Relaxed structures from a DFT study of interstitial O in a stack of amorphous HfO2 between Ru(0001) electrodes

They can include metastable forms and reference structures, such as a clean host or a free molecule. Learned potentials proposed many of the starting structures, and made any amorphous part.

A periodic cell (Hf43O87Ru75), relaxed in r2SCAN:
205
Lattice="9.7515 0 0 0.3751 9.7442 0 0.8912 0.2495 27.3937" pbc="T T T"
Ru 9.469 0.335 0.047
Ru 7.577 2.285 0.019
Ru 5.758 4.171 0.006
Ru 9.09 7.417 0.016
Ru 1.936 8.139 0.011
Ru 2.358 0.951 0.064
Ru 0.405 2.843 0.133
Ru 8.299 4.854 0.071
Ru 6.45 1.149 2.02
Ru 4.578 3.107 2.028
Ru 2.709 5.08 1.988
Ru 5.324 5.725 1.995
Ru 0.831 6.99 2.031
Ru 3.472 7.649 2.006
Ru 6.094 8.3 2.002
Ru 8.704 8.949 2.048
Ru 3.842 0.495 2.051
Ru 1.966 2.448 2.136
Ru 7.207 3.749 2.112
Ru 9.847 4.417 2.105
Ru 7.951 6.356 2.052
Ru 1.59 9.593 2.077
Ru 9.084 1.774 2.177
Ru 9.452 0.27 4.243
Ru 2.351 0.923 4.228
Ru 4.976 1.578 4.181
Ru 7.58 2.214 4.214
Ru 0.463 2.89 4.224
Ru 3.086 3.58 4.177
Ru 5.703 4.221 4.158
Ru 8.347 4.852 4.218
Ru 1.235 5.501 4.2
Ru 3.841 6.141 4.182
Ru 6.453 6.795 4.189
Ru 9.095 7.446 4.204
Ru 1.965 8.082 4.207
Ru 4.601 8.73 4.192
Ru 7.206 9.376 4.21
Ru 1.975 2.453 6.313
Ru 4.593 3.116 6.279
Ru 7.182 3.741 6.297
Ru 9.841 4.406 6.336
Ru 2.716 5.067 6.339
Ru 7.97 6.332 6.34
Ru 3.466 7.654 6.339
Ru 3.834 0.481 6.351
Ru 6.461 1.152 6.358
Ru 9.083 1.792 6.372
Ru 5.343 5.703 6.361
Ru 0.836 7.008 6.375
Ru 6.065 8.299 6.363
Ru 8.695 8.943 6.384
Ru 1.574 9.596 6.358
Ru 3.145 3.549 8.306
Ru 4.964 1.661 8.367
Ru 7.529 2.266 8.38
Ru 0.551 2.871 8.363
Ru 5.696 4.174 8.37
Ru 8.338 4.747 8.365
Ru 6.514 6.8 8.428
Ru 9.067 7.386 8.41
Ru 1.972 8.12 8.39
Ru 4.539 8.738 8.439
Ru 7.12 9.452 8.443
Ru 9.43 0.225 8.492
Ru 2.335 0.959 8.453
Ru 1.218 5.481 8.461
Ru 3.837 6.12 8.505
O 1.605 2.097 10.15
O 8.741 3.509 10.265
O 7.626 7.084 10.323
O 6.457 0.268 10.527
O 1.241 5.287 10.617
O 9.192 0.189 10.793
O 3.697 5.899 10.77
Hf 2.113 7.276 10.942
Hf 8.887 5.504 10.988
Hf 2.746 3.764 11.125
Hf 5.663 6.283 11.105
Hf 4.486 0.214 11.21
Hf 9.657 2.065 11.289
Hf 8.107 8.737 11.54
O 4.077 2.165 11.573
O 6.978 4.896 11.624
O 9.9 7.36 11.654
O 3.003 9.018 11.685
O 5.823 8.154 11.861
O 1.208 3.225 12.305
O 3.504 4.242 12.917
O 9.18 4.918 12.958
O 2.237 6.997 13.129
O 7.965 7.083 13.136
O 5.344 6.052 13.184
O 4.472 0.32 13.331
O 9.148 1.779 13.332
O 7.609 9.512 13.393
Hf 4.361 2.469 13.729
O 6.229 3.085 13.703
Hf 7.208 4.785 13.725
Hf 10.015 6.665 13.761
Hf 2.821 9.288 13.778
O 2.24 1.558 13.896
Hf 6.199 7.94 13.94
Hf 0.818 2.954 14.348
Hf 3.568 5.854 14.303
O 10.433 8.769 14.379
O 1.471 5.007 14.577
O 4.243 7.937 14.602
Hf 8.387 0.603 14.835
O 8.605 3.911 15.246
O 6.75 6.177 15.188
O 4.227 4.223 15.285
O 4.367 1.618 15.683
O 9.545 6.624 15.796
O 6.43 8.676 15.874
O 2.67 9.471 15.868
O 9.86 1.582 15.978
O 2.593 6.759 16.149
O 7.283 1.551 16.217
O 1.925 3.131 16.259
Hf 1.116 8.341 16.533
O 8.847 8.945 16.486
Hf 4.648 9.48 16.465
Hf 1.338 5.125 16.656
Hf 7.582 7.084 16.767
Hf 4.026 3.167 16.963
Hf 7.952 3.374 17.044
O 5.935 3.583 17.699
O 5.349 6.524 17.677
Hf 0.995 1.939 17.836
O 3.076 4.794 17.824
O 9.924 3.95 17.928
O 7.859 5.364 17.859
Hf 7.461 0.298 17.969
O 5.492 0.67 17.973
O 1.017 6.69 18.053
O 3.871 8.774 18.138
O 1.059 9.63 18.164
O 3.017 1.803 18.251
Hf 3.358 6.81 18.356
O 8.505 1.988 18.5
O 7.488 8.125 18.518
Hf 6.016 5.197 19.002
Hf 9.59 5.52 19.649
Hf 4.345 0.782 19.653
O 4.298 6.012 20.036
O 2.45 7.564 20.026
O 8.641 9.761 20.087
O 7.371 6.133 20.21
Hf 1.038 9.004 20.197
O 1.539 4.843 20.281
O 10.427 1.575 20.383
O 8.534 3.96 20.448
O 9.524 7.432 20.398
O 5.553 8.746 20.395
O 6.169 1.456 20.598
O 5.691 4.071 20.678
Hf 7.478 8.099 20.7
Hf 8.375 2.003 20.839
O 3.615 2.481 20.85
O 3.213 9.717 20.769
Hf 3.177 4.551 21.305
Hf 4.034 7.759 21.368
Hf 2.036 1.418 22.047
Hf 7.1 5.029 21.984
Hf 5.351 2.438 22.196
O 5.905 6.828 22.15
O 1.221 9.271 22.199
O 2.926 6.249 22.423
O 7.322 3.017 22.481
O 8.853 5.863 22.508
O 1.961 3.423 22.66
O 7.69 8.619 22.716
O 8.972 1.345 22.798
O 4.041 1.122 22.933
O 4.67 4.205 22.935
O 4.101 8.332 23.349
Hf 9.393 9.142 23.564
O 1.815 1.254 24.108
O 6.899 5.315 24.089
Hf 6.138 7.436 24.11
O 10.369 7.49 24.204
O 9.324 3.82 24.321
Hf 2.628 6.92 24.304
Hf 8.03 2.26 24.429
O 6.002 2.375 24.464
Hf 9.113 5.853 24.453
Hf 1.549 3.234 24.649
Hf 3.603 0.26 24.714
Hf 5.258 4.265 24.915
O 4.566 6.294 25.044
O 8.23 0.36 25.133
O 1.601 5.335 25.069
O 7.862 7.349 25.204
O 3.483 3.433 25.32
O 5.689 9.063 25.264
O 2.715 8.596 25.408
O 9.976 2.124 26.011
Ru 2.017 5.684 27.325
Ru 4.712 6.358 27.285
Ru 7.43 7.031 27.288
Ru 5.505 9.013 27.333
Ru 8.139 9.677 27.31
Ru 5.857 1.882 27.352
Ru 3.885 3.736 27.383

A periodic cell (Hf43O87Ru75), relaxed in r2SCAN:
205
Lattice="9.7515 0 0 0.3751 9.7442 0 0.8912 0.2495 27.3937" pbc="T T T"
Ru 2.347 0.987 0.05
Ru 5.024 1.666 0.043
Ru 3.037 3.514 0.004
Ru 9.127 7.434 0.033
Ru 1.985 8.149 0.001
Ru 9.52 0.355 0.051
Ru 7.625 2.319 0.107
Ru 0.47 2.859 0.137
Ru 5.799 4.205 0.11
Ru 8.382 4.856 0.098
Ru 2.752 5.101 2.006
Ru 5.358 5.783 2.027
Ru 0.879 7.02 2.041
Ru 3.504 7.67 2.009
Ru 6.137 8.332 2.007
Ru 3.873 0.517 2.062
Ru 6.487 1.156 2.089
Ru 9.125 1.813 2.116
Ru 4.601 3.13 2.097
Ru 9.881 4.439 2.14
Ru 7.986 6.38 2.069
Ru 8.737 8.969 2.069
Ru 1.629 9.619 2.066
Ru 1.998 2.473 2.164
Ru 7.271 3.788 2.164
Ru 9.488 0.298 4.242
Ru 2.384 0.944 4.23
Ru 5.003 1.597 4.216
Ru 7.625 2.233 4.237
Ru 0.493 2.906 4.238
Ru 3.114 3.608 4.205
Ru 5.735 4.256 4.192
Ru 8.385 4.882 4.234
Ru 1.276 5.535 4.22
Ru 3.875 6.169 4.204
Ru 6.495 6.824 4.214
Ru 9.133 7.47 4.224
Ru 2.003 8.107 4.222
Ru 4.632 8.757 4.207
Ru 7.241 9.403 4.215
Ru 2.004 2.473 6.327
Ru 4.622 3.137 6.297
Ru 7.221 3.761 6.314
Ru 9.873 4.429 6.347
Ru 3.863 0.504 6.366
Ru 6.499 1.169 6.38
Ru 9.119 1.814 6.379
Ru 2.746 5.091 6.355
Ru 5.372 5.731 6.376
Ru 8.003 6.357 6.355
Ru 0.866 7.034 6.389
Ru 3.499 7.677 6.353
Ru 6.098 8.327 6.379
Ru 8.727 8.971 6.402
Ru 1.605 9.625 6.372
Ru 3.176 3.571 8.319
Ru 5.001 1.688 8.389
Ru 7.561 2.294 8.406
Ru 0.58 2.889 8.383
Ru 5.723 4.197 8.383
Ru 8.367 4.774 8.365
Ru 6.547 6.828 8.438
Ru 9.102 7.409 8.42
Ru 2 8.137 8.399
Ru 9.464 0.239 8.514
Ru 2.363 0.982 8.466
Ru 1.24 5.499 8.472
Ru 3.862 6.142 8.528
Ru 4.567 8.759 8.452
Ru 7.148 9.467 8.456
O 1.611 2.086 10.165
O 8.735 3.502 10.256
O 7.609 7.082 10.341
O 6.455 0.272 10.53
O 1.237 5.287 10.625
O 9.196 0.178 10.804
O 3.689 5.907 10.774
Hf 2.103 7.275 10.944
Hf 8.876 5.501 10.987
Hf 2.738 3.76 11.123
Hf 5.657 6.279 11.105
Hf 4.476 0.209 11.207
Hf 9.652 2.059 11.287
Hf 8.1 8.735 11.545
O 4.072 2.16 11.576
O 6.969 4.887 11.623
O 9.886 7.355 11.653
O 2.99 9.019 11.681
O 5.808 8.153 11.861
O 1.194 3.227 12.303
O 3.494 4.239 12.916
O 9.166 4.914 12.955
O 2.227 6.998 13.13
O 7.952 7.083 13.139
O 5.33 6.049 13.18
O 4.455 0.31 13.333
O 9.131 1.776 13.324
O 7.589 9.511 13.389
Hf 4.347 2.462 13.726
O 6.214 3.081 13.703
Hf 7.194 4.779 13.722
Hf 10.003 6.659 13.754
Hf 2.804 9.282 13.768
O 2.22 1.549 13.884
Hf 6.182 7.938 13.934
Hf 0.803 2.949 14.342
Hf 3.555 5.847 14.302
O 10.412 8.762 14.369
O 1.458 5.003 14.573
O 4.228 7.93 14.607
Hf 8.372 0.599 14.825
O 8.591 3.906 15.238
O 6.731 6.168 15.184
O 4.211 4.218 15.284
O 4.343 1.609 15.672
O 9.528 6.614 15.786
O 6.416 8.67 15.87
O 2.645 9.461 15.856
O 9.842 1.572 15.968
O 7.259 1.544 16.197
O 1.905 3.124 16.249
O 2.572 6.75 16.155
Hf 4.621 9.465 16.444
Hf 1.096 8.328 16.519
O 8.828 8.936 16.477
Hf 1.314 5.112 16.653
Hf 7.579 7.076 16.75
Hf 4.006 3.158 16.956
Hf 7.931 3.366 17.032
O 5.917 3.577 17.684
O 5.311 6.505 17.664
Hf 0.97 1.922 17.831
O 3.049 4.778 17.828
O 7.84 5.361 17.844
Hf 7.413 0.278 17.944
O 5.451 0.658 17.941
O 9.899 3.931 17.916
O 0.979 6.674 18.054
O 3.853 8.764 18.132
O 1.051 9.603 18.147
O 2.989 1.778 18.216
Hf 3.34 6.793 18.35
O 8.475 1.959 18.467
O 7.453 8.106 18.506
Hf 6.006 5.195 18.984
Hf 4.28 0.745 19.606
Hf 9.568 5.515 19.648
O 4.291 6.02 20.042
O 2.422 7.527 20.023
O 8.626 9.735 20.042
O 7.354 6.137 20.212
Hf 1.022 8.981 20.167
O 10.405 1.567 20.308
O 1.512 4.824 20.288
O 8.478 3.945 20.361
O 9.502 7.414 20.427
O 5.519 8.73 20.401
O 6.135 1.417 20.526
O 5.657 4.06 20.64
Hf 7.459 8.106 20.701
O 3.139 9.701 20.707
Hf 8.345 1.983 20.756
O 3.549 2.486 20.791
Hf 3.151 4.549 21.3
Hf 4.005 7.751 21.364
Hf 1.954 1.415 22.025
Hf 7.07 5.01 21.955
Hf 5.279 2.397 22.097
O 5.926 6.821 22.168
O 1.245 9.241 22.187
O 7.294 2.996 22.381
O 2.932 6.24 22.441
O 8.908 5.669 22.507
O 8.968 1.304 22.671
O 1.964 3.419 22.681
O 7.769 8.578 22.718
O 3.886 1.066 22.8
O 4.7 4.19 22.916
O 4.139 8.297 23.362
Hf 9.464 9.127 23.561
O 1.747 1.246 24.149
O 5.808 2.093 24.118
O 6.939 5.251 24.077
Hf 6.147 7.362 24.141
Hf 7.888 2.21 24.244
O 10.389 7.437 24.181
Hf 2.672 6.896 24.338
Hf 9.148 5.768 24.44
O 9.327 3.629 24.506
Hf 3.665 0.261 24.64
Hf 1.607 3.212 24.69
Hf 5.343 4.094 24.864
O 1.607 5.297 25.034
O 4.615 6.191 25.044
O 8.401 0.468 25.137
O 7.904 7.286 25.199
O 3.539 3.376 25.335
O 5.707 9.025 25.261
O 2.76 8.616 25.389
O 7.014 3.17 25.92
Ru 2.063 5.698 27.336
Ru 4.749 6.367 27.294
Ru 7.475 7.067 27.309
Ru 5.543 9.039 27.337
Ru 8.197 9.702 27.337

A periodic cell (Hf43O87Ru75), relaxed in r2SCAN:
205
Lattice="9.7515 0 0 0.3751 9.7442 0 0.8912 0.2495 27.3937" pbc="T T T"
Ru 9.316 0.259 0.005
Ru 2.201 0.906 0.032
Ru 4.792 1.516 0.017
Ru 8.17 4.717 0.019
Ru 8.942 7.334 0
Ru 7.441 2.223 0.067
Ru 0.322 2.766 0.082
Ru 5.599 4.109 0.093
Ru 2.584 5.008 1.978
Ru 5.192 5.677 2.021
Ru 7.825 6.278 2.032
Ru 0.714 6.931 2.003
Ru 3.33 7.58 2.001
Ru 5.968 8.237 2.019
Ru 8.576 8.871 2.049
Ru 1.452 9.529 2.043
Ru 3.703 0.423 2.054
Ru 6.323 1.076 2.06
Ru 8.954 1.722 2.098
Ru 1.827 2.393 2.111
Ru 4.434 3.03 2.064
Ru 9.707 4.354 2.061
Ru 7.098 3.672 2.184
Ru 9.326 0.211 4.205
Ru 2.216 0.856 4.195
Ru 4.84 1.511 4.213
Ru 7.463 2.144 4.228
Ru 0.331 2.829 4.207
Ru 2.957 3.514 4.184
Ru 5.572 4.151 4.191
Ru 8.231 4.79 4.211
Ru 1.11 5.435 4.181
Ru 3.712 6.071 4.186
Ru 6.341 6.731 4.214
Ru 8.973 7.373 4.194
Ru 1.842 8.013 4.198
Ru 4.468 8.663 4.197
Ru 7.084 9.313 4.202
Ru 3.696 0.415 6.349
Ru 1.832 2.375 6.283
Ru 4.456 3.065 6.313
Ru 7.063 3.681 6.324
Ru 9.719 4.351 6.333
Ru 7.856 6.266 6.335
Ru 3.341 7.584 6.339
Ru 1.449 9.532 6.34
Ru 6.337 1.075 6.356
Ru 8.964 1.725 6.354
Ru 2.593 4.994 6.371
Ru 5.219 5.643 6.373
Ru 0.713 6.939 6.361
Ru 5.944 8.239 6.363
Ru 8.583 8.883 6.381
Ru 0.394 2.827 8.34
Ru 2.222 0.854 8.424
Ru 4.851 1.585 8.366
Ru 7.386 2.183 8.37
Ru 2.981 3.429 8.35
Ru 5.585 4.112 8.382
Ru 8.228 4.666 8.386
Ru 6.401 6.73 8.422
Ru 8.932 7.342 8.412
Ru 1.852 8.059 8.377
Ru 4.434 8.677 8.449
Ru 7.023 9.382 8.438
Ru 9.341 0.183 8.492
Ru 1.123 5.456 8.46
Ru 3.747 6.06 8.499
O 1.706 2.303 10.009
O 8.793 3.553 10.311
O 7.695 7.114 10.306
O 6.507 0.296 10.504
O 1.277 5.324 10.614
O 9.245 0.254 10.786
O 3.731 5.921 10.797
Hf 2.167 7.332 10.937
Hf 8.944 5.545 11.001
Hf 5.708 6.323 11.11
Hf 4.544 0.26 11.2
Hf 2.844 3.871 11.157
Hf 9.768 2.121 11.267
Hf 8.174 8.775 11.524
O 4.12 2.216 11.57
O 7.033 4.948 11.639
O 9.971 7.416 11.664
O 3.048 9.078 11.686
O 5.888 8.196 11.853
O 1.312 3.256 12.301
O 3.581 4.289 12.954
O 9.258 4.96 12.965
O 2.313 7.035 13.136
O 8.034 7.125 13.118
O 5.399 6.108 13.193
O 4.545 0.366 13.319
O 9.228 1.839 13.308
O 7.69 9.556 13.377
Hf 4.432 2.505 13.738
O 6.298 3.129 13.707
Hf 7.277 4.829 13.73
Hf 10.094 6.713 13.765
Hf 2.89 9.338 13.787
O 2.312 1.604 13.908
Hf 6.274 7.991 13.934
Hf 3.64 5.909 14.337
Hf 0.89 3.011 14.351
O 10.515 8.815 14.376
O 1.543 5.059 14.6
O 4.319 7.996 14.62
Hf 8.466 0.662 14.817
O 6.832 6.239 15.172
O 8.682 3.957 15.25
O 4.31 4.274 15.302
O 4.434 1.653 15.687
O 9.628 6.675 15.807
O 6.515 8.735 15.868
O 2.743 9.518 15.88
O 9.945 1.627 15.959
O 7.362 1.598 16.198
O 2.658 6.812 16.169
O 1.998 3.185 16.269
Hf 1.19 8.389 16.54
O 8.93 8.997 16.471
Hf 4.723 9.513 16.47
Hf 1.396 5.174 16.693
Hf 7.675 7.135 16.752
Hf 4.096 3.212 16.967
Hf 8.032 3.423 17.054
O 5.396 6.582 17.629
O 6.008 3.613 17.688
Hf 1.068 1.987 17.832
O 3.16 4.844 17.848
O 7.901 5.411 17.804
Hf 7.529 0.329 17.943
O 5.568 0.721 17.968
O 9.998 3.988 17.952
O 1.098 6.733 18.096
O 3.951 8.83 18.162
O 1.146 9.668 18.172
O 3.087 1.858 18.265
Hf 3.407 6.872 18.372
O 8.598 1.996 18.465
O 7.564 8.161 18.515
Hf 6.089 5.27 18.931
Hf 4.42 0.833 19.645
Hf 9.711 5.541 19.828
O 4.411 6.139 20.023
O 2.506 7.611 20.06
O 8.712 9.797 20.063
O 7.404 6.204 20.189
Hf 1.113 9.067 20.203
O 8.484 3.982 20.299
O 1.68 4.839 20.332
O 0.755 1.638 20.38
O 5.642 8.828 20.419
O 9.597 7.495 20.469
O 6.259 1.505 20.619
O 5.649 4.137 20.614
Hf 7.555 8.149 20.718
Hf 8.424 2.036 20.786
O 3.292 9.777 20.763
O 3.726 2.485 20.878
Hf 3.402 4.589 21.279
Hf 4.112 7.833 21.374
Hf 7.065 5.068 21.911
Hf 2.125 1.502 22.041
Hf 5.436 2.424 22.242
O 6.013 6.94 22.154
O 1.364 9.349 22.208
O 8.996 5.653 22.312
O 7.418 3.087 22.431
O 3.104 6.252 22.416
O 8.953 1.297 22.692
O 2.229 3.484 22.703
O 7.86 8.59 22.804
O 4.956 4.286 22.916
O 4.08 1.148 22.99
O 4.174 8.348 23.373
Hf 9.608 9.175 23.585
O 10.482 7.376 23.925
O 7.088 5.448 24
O 1.822 1.314 24.131
Hf 6.332 7.513 24.121
O 9.598 3.704 24.249
Hf 8.141 2.313 24.326
Hf 9.262 5.783 24.269
Hf 2.778 6.878 24.302
O 6.099 2.333 24.385
Hf 1.813 3.28 24.717
Hf 3.973 9.959 24.726
Hf 5.556 4.294 24.928
O 4.726 6.293 25.029
O 1.657 5.366 25.083
O 8.678 0.529 25.196
O 3.722 3.593 25.266
O 8.074 7.327 25.271
O 2.622 8.588 25.342
O 5.75 9.094 25.28
O 7.718 3.807 25.921
Ru 1.911 5.624 27.304
Ru 4.616 6.315 27.285
Ru 7.303 7.012 27.334
Ru 5.391 8.945 27.347
Ru 3.81 3.682 27.36
Ru 2.722 8.323 27.366
Ru 8.02 9.605 27.369
